Relaxed structures from a DFT study of Mn substituting for Al at the Σ3 (112)[1-10] symmetric tilt grain boundary in CsCl-type RhAl

They can include metastable forms and reference structures, such as a clean host or a free molecule. Learned potentials proposed many of the starting structures, and made any amorphous part.

A periodic cell (Al95MnRh96, net moment 4.8 μB), relaxed in r2SCAN with the first 24 atoms held:
192
Lattice="8.4246 5.159 0 -8.4246 5.159 0 0 0 29.5467" pbc="T T T"
Rh -2.107 2.631 0
Rh 2.106 2.631 0
Al -6.319 5.204 0
Al -2.106 5.204 0
Al 2.106 5.204 0
Al 6.318 5.204 0
Rh -2.106 7.79 0
Rh 2.106 7.79 0
Al 0 1.769 1.339
Al -4.212 6.928 1.339
Al 0 6.928 1.339
Al 4.212 6.928 1.339
Rh -4.213 4.329 1.374
Rh 0 4.329 1.374
Rh 4.213 4.329 1.374
Rh 0 9.488 1.374
Al 0 1.769 28.207
Rh -4.213 4.329 28.173
Rh 0 4.329 28.173
Rh 4.213 4.329 28.173
Al -4.212 6.928 28.207
Al 0 6.928 28.207
Al 4.212 6.928 28.207
Rh 0 9.488 28.173
Al -2.105 3.463 2.481
Al 2.107 3.463 2.481
Rh -6.317 6.056 2.51
Rh -2.105 6.056 2.51
Rh 2.107 6.056 2.51
Rh 6.319 6.056 2.51
Al -2.105 8.621 2.481
Al 2.107 8.622 2.481
Al 0.002 0.021 3.727
Al -4.21 5.181 3.727
Al 0.002 5.18 3.727
Al 4.214 5.18 3.726
Rh -4.211 2.596 3.774
Rh 0.002 2.595 3.775
Rh 4.214 2.595 3.776
Rh 0.002 7.754 3.775
Al -2.103 1.732 4.944
Al 2.109 1.732 4.946
Al -2.104 6.891 4.945
Al 2.109 6.891 4.944
Rh -6.316 4.317 4.954
Rh -2.103 4.317 4.954
Rh 2.109 4.316 4.954
Rh 6.321 4.316 4.954
Rh 0.004 0.867 6.175
Al -4.209 3.455 6.174
Al 0.004 3.454 6.174
Al 4.216 3.454 6.176
Rh -4.208 6.027 6.177
Rh 0.004 6.026 6.175
Rh 4.216 6.027 6.173
Al 0.003 8.613 6.174
Rh -2.101 2.59 7.383
Rh 2.111 2.588 7.386
Al -6.314 5.169 7.388
Al -2.101 5.169 7.389
Al 2.112 5.168 7.386
Al 6.322 5.168 7.386
Rh -2.101 7.747 7.386
Rh 2.111 7.749 7.383
Al 0.006 1.722 8.598
Rh -4.206 4.311 8.595
Rh 0.007 4.308 8.595
Rh 4.218 4.312 8.595
Al -4.206 6.884 8.605
Al 0.006 6.881 8.598
Al 4.218 6.882 8.597
Rh 0.005 9.467 8.595
Al -2.098 3.444 9.826
Al 2.116 3.444 9.83
Rh -6.314 6.018 9.818
Rh -2.096 6.019 9.818
Rh 2.115 6.022 9.809
Rh 6.324 6.022 9.809
Al -2.102 8.603 9.83
Al 2.112 8.603 9.826
Rh -4.204 2.584 10.99
Rh 0.007 2.578 10.995
Al -8.414 5.158 11.043
Al -4.205 5.156 11.045
Al 0.005 5.158 11.044
Rh -4.204 7.733 10.992
Rh 0.009 7.737 10.995
Al 4.22 5.143 11.062
Rh 2.091 4.296 12.246
Rh 6.35 4.296 12.246
Al -2.093 1.717 12.286
Al 2.132 1.731 12.308
Rh -6.316 4.279 12.257
Rh -2.092 4.278 12.257
Al -2.114 6.89 12.307
Al 2.111 6.876 12.286
Rh 0.014 0.851 13.401
Al -4.204 3.416 13.428
Al 0.006 3.41 13.435
Rh -4.202 5.974 13.404
Rh 0.005 6.01 13.401
Rh 4.222 6.052 13.389
Al 0.011 8.569 13.435
Mn 4.221 3.43 13.522
Rh -2.095 2.536 14.776
Rh 2.051 2.517 14.806
Al -6.308 5.118 14.773
Al -2.094 5.118 14.773
Al 2.119 5.111 14.759
Al 6.327 5.111 14.759
Rh -2.032 7.676 14.806
Rh 2.115 7.695 14.776
Rh 0 0.824 16.148
Al -4.204 3.382 16.108
Al 0 3.39 16.117
Al 4.221 3.372 16.119
Rh -4.203 5.986 16.146
Rh 0.019 5.983 16.148
Rh 4.222 5.973 16.13
Al 0.017 8.549 16.117
Al -2.102 1.692 17.251
Al 2.111 1.692 17.258
Rh -6.309 4.259 17.287
Rh -2.099 4.259 17.287
Rh 2.114 4.261 17.29
Rh 6.327 4.261 17.29
Al -2.094 6.851 17.258
Al 2.119 6.851 17.251
Al -4.205 5.137 18.499
Al 0.008 5.136 18.502
Al 4.219 5.135 18.496
Rh 4.22 7.718 18.544
Al 0.006 10.295 18.502
Rh 0.006 2.561 18.551
Rh -4.205 7.72 18.55
Rh 0.01 7.72 18.551
Al -2.1 3.428 19.718
Al 2.112 3.429 19.718
Rh -6.312 6.003 19.729
Rh -2.1 6.003 19.729
Rh 2.114 6.004 19.729
Rh 6.324 6.004 19.729
Al -2.099 8.588 19.718
Al 2.113 8.587 19.718
Al 0.005 1.708 20.949
Rh -4.207 4.294 20.948
Rh 4.218 4.294 20.949
Al -4.207 6.867 20.95
Al 0.006 6.867 20.949
Al 4.218 6.867 20.948
Rh 0.006 4.295 20.95
Rh 0.005 9.454 20.95
Rh -2.102 2.576 22.16
Rh 2.111 2.576 22.16
Al -6.314 5.155 22.16
Al -2.101 5.155 22.16
Al 2.111 5.156 22.16
Al 6.323 5.156 22.16
Rh -2.102 7.735 22.16
Rh 2.111 7.735 22.16
Rh 0.004 0.857 23.371
Al -4.209 3.443 23.372
Al 0.004 3.443 23.372
Al 4.216 3.444 23.372
Rh -4.208 6.016 23.371
Rh 0.004 6.016 23.371
Rh 4.216 6.016 23.371
Al 0.004 8.602 23.372
Al -2.104 1.724 24.602
Al 2.109 1.724 24.602
Rh -6.316 4.308 24.592
Rh -2.104 4.308 24.592
Rh 2.109 4.308 24.592
Rh 6.321 4.308 24.592
Al -2.103 6.883 24.602
Al 2.109 6.883 24.602
Al 0.002 0.016 25.82
Rh -4.211 2.589 25.771
Rh 0.001 2.589 25.771
Rh 4.214 2.589 25.771
Al -4.21 5.174 25.82
Al 0.002 5.175 25.82
Al 4.214 5.174 25.82
Rh 0.002 7.748 25.771
Rh -6.317 6.053 27.036
Rh -2.105 6.053 27.036
Rh 2.107 6.053 27.036
Rh 6.319 6.053 27.036
Al -2.105 3.46 27.066
Al 2.107 3.459 27.066
Al -2.105 8.618 27.066
Al 2.107 8.618 27.066

A periodic cell (Al95MnRh96, net moment 4.9 μB), relaxed in r2SCAN with the first 24 atoms held:
192
Lattice="8.4246 5.159 0 -8.4246 5.159 0 0 0 29.5467" pbc="T T T"
Rh -2.107 2.631 0
Rh 2.106 2.631 0
Al -6.319 5.204 0
Al -2.106 5.204 0
Al 2.106 5.204 0
Al 6.318 5.204 0
Rh -2.106 7.79 0
Rh 2.106 7.79 0
Al 0 1.769 1.339
Al -4.212 6.928 1.339
Al 0 6.928 1.339
Al 4.212 6.928 1.339
Rh -4.213 4.329 1.374
Rh 0 4.329 1.374
Rh 4.213 4.329 1.374
Rh 0 9.488 1.374
Al 0 1.769 28.207
Rh -4.213 4.329 28.173
Rh 0 4.329 28.173
Rh 4.213 4.329 28.173
Al -4.212 6.928 28.207
Al 0 6.928 28.207
Al 4.212 6.928 28.207
Rh 0 9.488 28.173
Al -2.105 3.461 2.481
Al 2.107 3.46 2.481
Rh -6.317 6.054 2.509
Rh -2.105 6.054 2.51
Rh 2.107 6.054 2.509
Rh 6.319 6.054 2.509
Al -2.105 8.619 2.481
Al 2.107 8.619 2.481
Al 0.002 0.018 3.726
Al -4.21 5.176 3.727
Al 0.002 5.176 3.727
Al 4.214 5.176 3.726
Rh -4.21 2.591 3.774
Rh 0.002 2.591 3.774
Rh 4.214 2.591 3.774
Rh 0.002 7.75 3.774
Al -2.103 1.727 4.944
Al 2.109 1.726 4.944
Al -2.104 6.886 4.945
Al 2.109 6.885 4.944
Rh -6.316 4.31 4.953
Rh -2.103 4.311 4.955
Rh 2.109 4.31 4.953
Rh 6.321 4.311 4.951
Rh 0.004 0.861 6.172
Al -4.209 3.446 6.175
Al 0.004 3.446 6.175
Al 4.217 3.446 6.174
Rh -4.209 6.018 6.174
Rh 0.005 6.018 6.174
Rh 4.216 6.02 6.172
Al 0.003 8.606 6.174
Rh -2.101 2.579 7.383
Rh 2.112 2.577 7.383
Al -6.315 5.157 7.386
Al -2.101 5.159 7.386
Al 2.113 5.157 7.386
Al 6.323 5.158 7.386
Rh -2.101 7.742 7.38
Rh 2.11 7.736 7.383
Al 0.007 1.711 8.597
Rh -4.21 4.295 8.594
Rh 0.01 4.295 8.594
Rh 4.221 4.3 8.591
Al -4.206 6.87 8.598
Al 0.006 6.87 8.598
Al 4.218 6.87 8.597
Rh 0.004 9.459 8.591
Al -2.099 3.433 9.829
Al 2.111 3.434 9.826
Rh -6.314 6.003 9.813
Rh -2.099 6 9.794
Rh 2.116 6.004 9.813
Rh 6.326 6.011 9.81
Al -2.099 8.581 9.846
Al 2.116 8.593 9.826
Rh 0.011 2.566 10.996
Rh 4.193 2.575 10.987
Al 4.219 5.143 11.045
Rh 0.035 7.734 10.986
Rh 4.217 7.726 10.995
Al 0.008 10.302 11.045
Al -4.192 5.151 11.055
Al -0.005 5.151 11.055
Al -2.097 1.702 12.292
Al 2.113 1.7 12.289
Rh -2.097 4.235 12.272
Rh -6.314 4.265 12.262
Rh 2.119 4.265 12.262
Rh 6.326 4.311 12.263
Mn -2.097 6.862 12.305
Al 2.117 6.859 12.289
Rh 0.015 0.836 13.406
Al -4.209 3.387 13.432
Al 0.014 3.386 13.432
Al 4.235 3.377 13.424
Rh -4.242 5.968 13.425
Rh 0.05 5.968 13.424
Rh 4.217 5.995 13.406
Al -0.005 8.536 13.424
Rh -2.096 2.533 14.782
Rh 2.115 2.536 14.78
Al -6.314 5.118 14.775
Al -2.095 5.131 14.761
Al 2.124 5.118 14.775
Al 6.329 5.124 14.775
Rh -2.095 7.707 14.814
Rh 2.118 7.696 14.78
Al -4.202 3.406 16.112
Al 0.007 3.406 16.112
Al 4.221 3.406 16.113
Al 0.009 8.565 16.113
Rh 0.01 0.844 16.151
Rh -4.201 6.004 16.157
Rh 0.008 6.004 16.157
Rh 4.222 6.002 16.151
Al -2.098 1.711 17.258
Al 2.115 1.71 17.257
Rh -6.31 4.276 17.286
Rh -2.098 4.276 17.286
Rh 2.114 4.276 17.287
Rh 6.327 4.279 17.292
Al -2.097 6.869 17.264
Al 2.115 6.869 17.257
Al -4.205 5.151 18.504
Al 0.007 5.152 18.504
Al 4.219 5.152 18.503
Al 0.008 10.311 18.503
Rh -4.205 2.578 18.551
Rh 0.008 2.579 18.551
Rh -4.205 7.738 18.554
Rh 0.009 7.738 18.554
Al -2.099 3.442 19.719
Al 2.113 3.442 19.721
Rh -6.312 6.016 19.73
Rh -2.1 6.017 19.732
Rh 2.113 6.016 19.73
Rh 6.325 6.017 19.731
Al -2.1 8.601 19.722
Al 2.113 8.601 19.721
Al 0.006 1.72 20.95
Al 4.218 6.879 20.95
Rh -4.207 4.307 20.952
Rh 0.006 4.307 20.952
Rh 4.218 4.307 20.952
Al -4.207 6.879 20.951
Al 0.006 6.879 20.951
Rh 0.006 9.466 20.952
Rh -2.101 2.586 22.161
Rh 2.111 2.586 22.162
Al -6.314 5.165 22.162
Al -2.101 5.165 22.162
Al 2.111 5.165 22.162
Al 6.323 5.165 22.162
Rh -2.101 7.745 22.162
Rh 2.111 7.745 22.162
Rh 0.004 0.865 23.372
Al -4.209 3.451 23.373
Al 0.004 3.451 23.373
Al 4.216 3.452 23.373
Rh -4.208 6.024 23.372
Rh 0.004 6.024 23.372
Rh 4.216 6.024 23.372
Al 0.004 8.611 23.373
Al -2.103 1.73 24.603
Al 2.109 1.73 24.603
Rh -6.316 4.314 24.593
Rh -2.103 4.314 24.593
Rh 2.109 4.314 24.593
Rh 6.321 4.314 24.593
Al -2.104 6.889 24.603
Al 2.109 6.889 24.603
Al 0.002 0.02 25.821
Rh -4.211 2.594 25.772
Rh 0.002 2.594 25.772
Rh 4.214 2.593 25.772
Al -4.21 5.178 25.821
Al 0.002 5.179 25.821
Al 4.214 5.179 25.821
Rh 0.002 7.753 25.772
Rh -6.317 6.055 27.037
Rh -2.105 6.055 27.037
Rh 2.107 6.055 27.037
Rh 6.319 6.055 27.037
Al -2.105 3.462 27.067
Al 2.107 3.462 27.066
Al -2.105 8.621 27.066
Al 2.107 8.621 27.066

A periodic cell (Al95MnRh96, net moment 5.1 μB), relaxed in r2SCAN with the first 24 atoms held:
192
Lattice="8.4246 5.159 0 -8.4246 5.159 0 0 0 29.5467" pbc="T T T"
Rh -2.107 2.631 0
Rh 2.106 2.631 0
Al -6.319 5.204 0
Al -2.106 5.204 0
Al 2.106 5.204 0
Al 6.318 5.204 0
Rh -2.106 7.79 0
Rh 2.106 7.79 0
Al 0 1.769 1.339
Al -4.212 6.928 1.339
Al 0 6.928 1.339
Al 4.212 6.928 1.339
Rh -4.213 4.329 1.374
Rh 0 4.329 1.374
Rh 4.213 4.329 1.374
Rh 0 9.488 1.374
Al 0 1.769 28.207
Rh -4.213 4.329 28.173
Rh 0 4.329 28.173
Rh 4.213 4.329 28.173
Al -4.212 6.928 28.207
Al 0 6.928 28.207
Al 4.212 6.928 28.207
Rh 0 9.488 28.173
Al -2.105 3.461 2.48
Al 2.107 3.461 2.48
Rh -6.317 6.054 2.509
Rh -2.105 6.054 2.509
Rh 2.107 6.054 2.509
Rh 6.319 6.054 2.51
Al -2.105 8.62 2.481
Al 2.107 8.62 2.48
Al 0.002 0.018 3.726
Al -4.21 5.177 3.726
Al 0.002 5.177 3.726
Al 4.214 5.177 3.726
Rh -4.211 2.592 3.774
Rh 0.002 2.592 3.774
Rh 4.214 2.592 3.774
Rh 0.001 7.751 3.774
Al -2.104 1.727 4.943
Al 2.108 1.727 4.944
Al -2.104 6.886 4.942
Al 2.109 6.886 4.944
Rh -6.316 4.311 4.953
Rh -2.103 4.312 4.952
Rh 2.109 4.311 4.953
Rh 6.321 4.311 4.953
Rh 0.004 0.861 6.173
Al -4.209 3.448 6.173
Al 0.004 3.448 6.173
Al 4.215 3.448 6.173
Rh -4.209 6.021 6.173
Rh 0.004 6.021 6.173
Rh 4.216 6.02 6.173
Al 0.004 8.607 6.173
Rh -2.101 2.583 7.381
Rh 2.11 2.581 7.384
Al -6.314 5.161 7.385
Al -2.102 5.161 7.384
Al 2.11 5.161 7.385
Al 6.323 5.162 7.385
Rh -2.102 7.74 7.382
Rh 2.111 7.74 7.384
Al 0.005 1.715 8.596
Rh -4.207 4.302 8.593
Rh 0.006 4.301 8.593
Rh 4.216 4.3 8.593
Al -4.207 6.873 8.596
Al 0.006 6.873 8.596
Al 4.219 6.874 8.596
Rh 0.007 9.459 8.593
Al -2.099 3.434 9.826
Al 2.111 3.434 9.828
Rh -6.312 6.009 9.815
Rh -2.099 6.01 9.813
Rh 2.114 6.009 9.815
Rh 6.325 6.016 9.808
Al -2.1 8.592 9.816
Al 2.115 8.592 9.827
Rh 0.005 2.57 10.993
Al -4.206 5.143 11.044
Al 0.008 5.143 11.044
Al 4.217 5.146 11.042
Rh -4.208 7.726 10.994
Rh 0.011 7.726 10.994
Rh 4.223 7.729 10.993
Al 0.01 10.305 11.042
Rh 6.327 4.262 12.209
Al -2.097 1.691 12.31
Al 2.118 1.704 12.29
Rh -6.309 4.264 12.259
Rh -2.098 4.269 12.253
Rh 2.113 4.264 12.259
Al -2.097 6.858 12.287
Al 2.111 6.863 12.29
Rh 0.034 0.841 13.395
Al -4.205 3.395 13.433
Al 0.01 3.395 13.433
Al 4.236 3.402 13.436
Rh -4.205 5.992 13.399
Rh 0.012 5.991 13.399
Rh 4.198 6.001 13.395
Al -0.007 8.561 13.436
Rh 2.124 2.534 14.773
Rh -2.096 2.57 14.773
Al -6.304 5.116 14.773
Al -2.095 5.105 14.773
Al 2.114 5.116 14.773
Mn 6.328 5.081 14.773
Rh -2.096 7.625 14.773
Rh 2.108 7.693 14.773
Al -4.206 3.396 16.114
Al 0.01 3.396 16.114
Al 4.236 3.403 16.111
Rh -4.205 5.992 16.148
Rh 0.012 5.993 16.148
Al -0.007 8.562 16.111
Rh 0.033 0.842 16.152
Rh 4.198 6.002 16.152
Al -2.097 1.691 17.236
Al 2.118 1.704 17.256
Rh -6.309 4.265 17.287
Rh -2.098 4.27 17.294
Rh 2.113 4.265 17.288
Rh 6.326 4.262 17.338
Al -2.098 6.859 17.26
Al 2.111 6.863 17.256
Al -4.206 5.143 18.502
Al 0.008 5.143 18.502
Al 4.217 5.146 18.504
Al 0.01 10.306 18.504
Rh 0.005 2.571 18.554
Rh -4.208 7.726 18.553
Rh 0.011 7.726 18.553
Rh 4.222 7.73 18.554
Al -2.1 3.435 19.721
Al 2.111 3.434 19.719
Rh -6.313 6.009 19.732
Rh -2.1 6.01 19.734
Rh 2.113 6.009 19.732
Rh 6.325 6.016 19.739
Al -2.1 8.593 19.73
Al 2.114 8.593 19.719
Al 0.005 1.715 20.951
Rh -4.207 4.302 20.954
Rh 0.006 4.302 20.954
Rh 4.216 4.301 20.953
Al -4.207 6.873 20.95
Al 0.006 6.873 20.95
Al 4.219 6.874 20.951
Rh 0.007 9.46 20.954
Rh -2.101 2.583 22.165
Rh 2.11 2.581 22.163
Al -6.314 5.161 22.162
Al -2.102 5.161 22.163
Al 2.111 5.161 22.162
Al 6.323 5.162 22.162
Rh -2.102 7.74 22.165
Rh 2.111 7.74 22.163
Rh 0.004 0.862 23.373
Al -4.209 3.448 23.374
Al 0.004 3.448 23.374
Al 4.215 3.448 23.374
Rh -4.209 6.021 23.374
Rh 0.004 6.021 23.373
Rh 4.216 6.021 23.373
Al 0.004 8.607 23.374
Al -2.104 1.728 24.603
Al 2.109 1.727 24.603
Rh -6.316 4.311 24.594
Rh -2.103 4.312 24.595
Rh 2.109 4.311 24.594
Rh 6.321 4.312 24.594
Al -2.104 6.886 24.604
Al 2.109 6.886 24.603
Al 0.002 0.018 25.821
Rh -4.211 2.592 25.773
Rh 0.002 2.592 25.773
Rh 4.214 2.592 25.773
Al -4.21 5.177 25.821
Al 0.002 5.177 25.821
Al 4.214 5.177 25.821
Rh 0.002 7.751 25.773
Rh -6.317 6.054 27.037
Rh -2.105 6.054 27.037
Rh 2.107 6.054 27.037
Rh 6.319 6.055 27.037
Al -2.105 3.461 27.067
Al 2.107 3.461 27.067
Al -2.105 8.62 27.066
Al 2.107 8.62 27.067

A slab (Al95MnRh96, net moment 4.6 μB), relaxed in r2SCAN with the first 24 atoms held:
192
Lattice="8.4246 5.159 0 -8.4246 5.159 0 0 0 41.01" pbc="T T F"
Rh -4.213 4.344 18.525
Rh 0 4.344 18.525
Rh 4.213 4.344 18.525
Rh 0 9.503 18.525
Al 0 1.785 18.557
Al -4.212 6.944 18.557
Al 0 6.944 18.557
Al 4.212 6.944 18.557
Rh -2.107 2.648 19.896
Rh 2.106 2.648 19.896
Al -6.319 5.22 19.896
Al -2.106 5.22 19.896
Al 2.106 5.22 19.896
Al 6.318 5.22 19.896
Rh -2.106 7.807 19.896
Rh 2.106 7.807 19.896
Al 0 1.784 21.236
Al -4.212 6.943 21.236
Al 0 6.943 21.236
Al 4.212 6.943 21.236
Rh -4.213 4.344 21.27
Rh 0 4.344 21.27
Rh 4.213 4.344 21.27
Rh 0 9.503 21.27
Al -4.217 3.413 6.511
Al -0.004 3.412 6.511
Al 4.208 3.412 6.511
Al -0.004 8.571 6.511
Rh -0.005 0.823 6.585
Rh -4.217 5.982 6.584
Rh -0.005 5.982 6.584
Rh 4.208 5.982 6.584
Al -2.111 1.665 7.524
Al 2.101 1.665 7.524
Al -2.111 6.824 7.524
Al 2.101 6.824 7.524
Rh -6.323 4.221 7.649
Rh -2.111 4.221 7.649
Rh 2.102 4.221 7.649
Rh 6.314 4.221 7.649
Rh -0.006 2.559 8.913
Al -4.218 5.144 8.855
Al -0.006 5.144 8.855
Al 4.206 5.144 8.855
Rh -4.219 7.718 8.913
Rh -0.006 7.718 8.913
Rh 4.206 7.718 8.913
Al -0.006 10.303 8.855
Al -2.112 3.432 10.036
Al 2.1 3.432 10.036
Al -2.112 8.591 10.036
Al 2.1 8.591 10.036
Rh -6.324 6.014 10.099
Rh -2.112 6.014 10.099
Rh 2.1 6.014 10.099
Rh 6.312 6.014 10.099
Al -0.005 1.714 11.293
Rh -4.218 4.293 11.302
Rh -0.006 4.293 11.302
Rh 4.207 4.293 11.302
Al -4.218 6.873 11.293
Al -0.005 6.873 11.293
Al 4.207 6.873 11.293
Rh -0.006 9.452 11.302
Rh -2.111 2.593 12.52
Rh 2.101 2.593 12.52
Al -6.323 5.165 12.499
Al -2.111 5.165 12.499
Al 2.101 5.165 12.499
Al 6.314 5.165 12.499
Rh -2.111 7.752 12.52
Rh 2.101 7.752 12.52
Rh -0.004 0.868 13.72
Al -4.216 3.455 13.719
Al -0.004 3.455 13.719
Al 4.208 3.455 13.719
Rh -4.216 6.027 13.72
Rh -0.004 6.027 13.72
Rh 4.208 6.027 13.72
Al -0.004 8.614 13.719
Al -2.109 1.738 14.947
Al 2.103 1.738 14.947
Rh -6.321 4.325 14.944
Rh -2.109 4.325 14.944
Rh 2.103 4.324 14.944
Rh 6.316 4.324 14.944
Al -2.109 6.897 14.947
Al 2.103 6.897 14.947
Rh -4.214 2.603 16.122
Rh -0.002 2.603 16.122
Rh 4.21 2.603 16.122
Rh -0.002 7.762 16.122
Al -0.002 0.03 16.168
Al -4.214 5.189 16.168
Al -0.002 5.189 16.168
Al 4.21 5.189 16.168
Al -2.107 3.474 17.413
Al 2.105 3.474 17.413
Rh -6.319 6.067 17.387
Rh -2.107 6.067 17.387
Rh 2.105 6.067 17.387
Rh 6.317 6.067 17.387
Al -2.107 8.633 17.413
Al 2.105 8.633 17.413
Al -2.107 3.474 22.378
Al 2.105 3.474 22.378
Rh -6.32 6.067 22.407
Rh -2.108 6.067 22.407
Rh 2.105 6.067 22.407
Rh 6.317 6.067 22.406
Al -2.107 8.633 22.378
Al 2.105 8.633 22.378
Al -0.003 0.03 23.626
Al -4.215 5.189 23.626
Al -0.003 5.189 23.626
Al 4.209 5.189 23.626
Rh -4.215 2.604 23.672
Rh -0.003 2.604 23.672
Rh 4.209 2.604 23.672
Rh -0.003 7.763 23.672
Al -2.11 1.737 24.843
Al 2.102 1.736 24.842
Al -2.11 6.896 24.843
Al 2.102 6.895 24.842
Rh -6.323 4.32 24.852
Rh -2.111 4.32 24.853
Rh 2.102 4.32 24.852
Rh 6.314 4.321 24.851
Rh -0.006 0.872 26.071
Al -4.219 3.456 26.078
Al -0.005 3.456 26.077
Al 4.207 3.456 26.077
Rh -4.218 6.03 26.071
Rh -0.006 6.03 26.071
Rh 4.207 6.031 26.071
Al -0.006 8.616 26.077
Rh -2.113 2.584 27.282
Rh 2.101 2.583 27.28
Al -6.327 5.164 27.285
Al -2.113 5.165 27.284
Al 2.1 5.164 27.285
Al 6.311 5.165 27.286
Rh -2.113 7.748 27.278
Rh 2.097 7.742 27.28
Al -0.007 1.719 28.513
Rh -4.226 4.302 28.49
Rh -0.004 4.302 28.49
Rh 4.206 4.308 28.488
Al -4.219 6.878 28.513
Al -0.009 6.877 28.512
Al 4.203 6.878 28.513
Rh -0.011 9.468 28.488
Al -2.116 3.428 29.718
Al 2.094 3.431 29.716
Rh -6.329 6.007 29.703
Rh -2.115 5.997 29.682
Rh 2.098 6.006 29.703
Rh 6.309 6.01 29.704
Al -2.116 8.576 29.736
Al 2.1 8.59 29.716
Rh -0.007 2.569 30.911
Rh 4.179 2.584 30.9
Rh 0.013 7.743 30.899
Rh 4.199 7.728 30.91
Al -4.208 5.161 30.986
Al -0.024 5.161 30.986
Al 4.2 5.152 30.976
Al -0.008 10.31 30.976
Rh -2.116 4.244 32.102
Rh -6.326 4.28 32.097
Rh 2.092 4.279 32.097
Rh 6.307 4.304 32.108
Al -2.117 1.702 32.162
Al 2.097 1.703 32.155
Mn -2.116 6.861 32.178
Al 2.095 6.862 32.154
Rh -0.004 0.783 33.369
Rh -4.243 5.924 33.39
Rh 0.014 5.924 33.39
Rh 4.198 5.942 33.368
Al -4.222 3.377 33.482
Al -0.01 3.378 33.483
Al 4.215 3.371 33.469
Al -0.022 8.531 33.468
Rh -2.116 2.543 34.441
Rh 2.099 2.547 34.428
Rh 2.095 7.706 34.427
Al -6.341 5.124 34.505
Al -2.115 5.148 34.486
Al 2.112 5.123 34.506
Al 6.309 5.148 34.513
Rh -2.114 7.741 34.487
